Relaxed surfaces of HfPb2O6 (Pbcn)

Miller indices refer to the conventional cell with roughly a = 14.8 Å, b = 5.9 Å, c = 5.4 Å. A slab's termination, or an adsorbate's site, needn't be the most stable one. Unless it was free, the lattice is the bulk crystal's, which may come from another functional.

A (311) slab (24 Hf, 144 O and 48 Pb atoms), relaxed in r2SCAN+rVV10 with the first 72 atoms held:
216
Lattice="7.9473 0 0 2.9375 19.0817 0 0 0 33.1794" pbc="T T F"
O 3.137 6.472 13.697
O 6.732 12.827 13.836
O 10.389 19.002 13.832
O 0.659 2.697 14.149
O 8.024 15.38 14.064
O 4.511 9.123 14.171
O 7.958 5.691 14.25
O 3.747 12.142 14.268
O 7.152 18.539 14.327
O 9.221 8.745 14.733
Pb 1.334 0.688 14.848
Hf 7.092 3.888 14.798
Pb 4.986 7.04 14.809
Pb 2.826 10.245 14.828
Hf 8.56 13.429 14.798
Pb 6.431 16.565 14.829
O 5.622 2.429 14.913
O 4.898 15.017 14.95
O 8.924 11.456 15.131
O 5.263 4.962 15.168
Pb 1.603 6.703 15.233
Pb 5.899 0.351 15.272
Hf 3.793 3.503 15.283
Pb 7.391 9.908 15.252
Hf 5.262 13.044 15.283
Pb 3.049 16.228 15.253
O 4.601 17.728 15.348
O 2.927 1.7 15.831
O 6.67 7.933 15.754
O 10.075 14.33 15.813
O 2.279 4.695 15.932
O 9.311 17.35 15.91
O 5.798 11.093 16.016
O 3.433 7.471 16.248
O 7.09 13.646 16.245
O 7.748 0.919 16.384
O 7.456 4.008 16.795
O 3.104 10.363 16.934
O 6.761 16.538 16.931
O 4.978 0.233 17.247
O 4.396 12.916 17.163
O 4.329 3.228 17.349
O 8.83 6.659 17.269
O 8.066 9.679 17.367
O 3.524 16.076 17.426
O 5.593 6.281 17.831
Hf 3.463 1.424 17.897
Pb 1.357 4.576 17.907
Pb 7.145 7.781 17.927
Hf 4.932 10.965 17.897
Pb 2.803 14.102 17.927
Pb 8.591 17.306 17.946
O 9.217 12.553 18.048
O 4.931 19.047 18.011
O 5.296 8.992 18.23
O 1.635 2.498 18.267
Pb 5.922 4.239 18.331
Hf 0.165 1.039 18.381
Pb 3.763 7.444 18.351
Hf 1.634 10.58 18.381
Pb 7.368 13.764 18.351
O 8.92 15.264 18.446
Pb 5.208 16.969 18.371
O 3.042 5.47 18.852
O 6.447 11.867 18.911
O 10.184 18.318 18.929
O 6.598 2.231 19.031
O 5.683 14.886 19.009
O 2.17 8.629 19.115
O 7.752 5.007 19.347
O 3.462 11.182 19.344
O 7.057 17.537 19.482
O 6.82 4.832 7.619
O 2.476 11.21 7.596
O 6.027 17.713 7.723
O 4.383 1.172 7.859
O 3.84 14.017 7.856
O 3.532 4.369 7.953
O 7.946 7.655 8.031
O 3.001 16.988 8.046
O 7.198 10.561 8.072
O 8.512 13.725 8.385
O 4.882 7.396 8.523
O 1.266 0.915 8.551
Pb 2.956 2.466 8.609
Pb 4.135 12.045 8.623
Pb 10.189 15.144 8.614
Hf 7.626 18.439 8.644
Pb 8.428 5.72 8.663
Hf 6.501 8.826 8.678
O 8.241 16.389 8.75
O 4.595 9.893 8.85
O 1.038 3.598 8.922
Pb 5.189 5.246 8.902
Pb 8.807 11.582 8.886
Hf 4.49 17.929 8.919
Pb 7.461 2.095 9.146
Pb 6.776 14.879 9.11
Hf 3.184 8.448 9.235
O 6.484 0.194 9.53
O 5.961 12.901 9.451
O 2.244 6.615 9.565
O 5.7 3.138 9.677
O 1.625 9.587 9.792
O 5.113 16.005 9.794
O 2.639 12.445 10.105
O 6.339 18.599 10.114
O 6.957 5.837 10.245
O 6.756 8.873 10.639
O 3.134 2.397 10.74
O 2.414 15.298 10.75
O 3.729 17.848 10.938
O 4.261 5.14 10.966
O 8.094 11.568 10.992
O 3.685 8.14 11.124
O 7.898 1.916 11.248
O 7.406 14.596 11.166
O 4.897 11.199 11.583
Pb 4.975 3.169 11.717
Hf 2.764 6.291 11.68
Pb 8.637 9.519 11.707
Pb 6.463 12.698 11.706
Hf 4.243 15.918 11.676
Pb 10.068 18.999 11.697
O 1.29 4.88 11.783
O 8.518 17.467 11.808
O 8.912 7.42 12.044
O 4.636 13.923 12.005
O 5.318 1.112 12.223
Pb 1.619 2.811 12.206
Hf 7.41 5.982 12.18
Pb 5.262 9.197 12.178
Pb 3.072 12.39 12.152
Hf 8.917 15.504 12.194
Pb 6.687 18.697 12.184
O 6.547 4.174 12.736
O 2.372 10.398 12.663
O 5.762 16.792 12.719
O 2.074 0.739 12.835
O 5.898 7.179 12.843
O 9.422 13.555 12.93
O 7.087 9.961 13.146
O 2.785 16.116 13.15
O 3.448 3.414 13.281
O 3.809 1.513 19.898
O 7.409 7.893 20.03
O 3.107 14.048 20.034
O 8.72 10.454 20.25
O 5.182 4.188 20.345
O 4.296 16.83 20.337
O 0.709 0.753 20.443
O 4.432 7.217 20.46
O 7.822 13.611 20.516
Pb 5.638 2.117 20.973
O 1.938 3.816 20.957
Pb 3.507 5.312 20.996
Hf 9.224 8.505 20.986
Pb 7.122 11.619 21.027
Pb 4.932 14.812 21.002
Hf 2.784 18.027 20.999
O 9.229 16.589 21.135
O 5.558 10.086 21.174
O 5.966 0.048 21.397
O 1.676 6.542 21.371
Pb 2.281 1.759 21.462
Pb 8.073 5.01 21.483
Hf 5.951 8.091 21.503
Pb 3.731 11.311 21.474
Pb 9.505 14.49 21.472
Hf 7.43 17.718 21.5
O 5.297 12.81 21.596
O 7.306 3.011 21.932
O 2.788 9.413 22.013
O 6.509 15.869 22.056
O 6.465 6.161 22.241
O 2.099 12.441 22.188
O 5.932 18.869 22.214
O 4.123 2.53 22.44
O 7.78 8.711 22.429
O 3.438 15.136 22.541
O 3.237 18.172 22.934
O 3.855 5.41 23.066
O 7.555 11.564 23.074
O 5.081 8.004 23.385
O 8.569 14.422 23.388
O 1.557 1.79 23.502
O 0.773 4.733 23.649
O 7.95 17.394 23.614
O 4.233 11.108 23.728
Hf 7.01 15.561 23.945
Pb 7.742 2.833 24.034
Pb 3.418 9.131 24.07
O 6.218 1.329 24.257
Hf 5.704 6.08 24.261
Pb 9.334 12.427 24.294
O 5.599 14.116 24.33
Pb 5.005 18.763 24.278
O 1.953 7.62 24.43
Hf 2.568 5.57 24.535
Hf 3.693 15.183 24.502
Pb 9.713 18.289 24.516
Pb 4.301 2.461 24.57
O 5.991 4.012 24.629
Pb 7.952 8.865 24.566
Pb 6.059 11.964 24.556
O 5.312 16.614 24.656
O 1.682 10.284 24.794
O 7.193 7.021 25.133
O 2.996 13.448 25.107
O 10.195 16.354 25.148
O 3.724 0.558 25.227
O 2.874 3.756 25.32
O 6.354 9.992 25.324
O 4.167 6.296 25.456
O 0.436 0.095 25.56
O 7.718 12.799 25.583
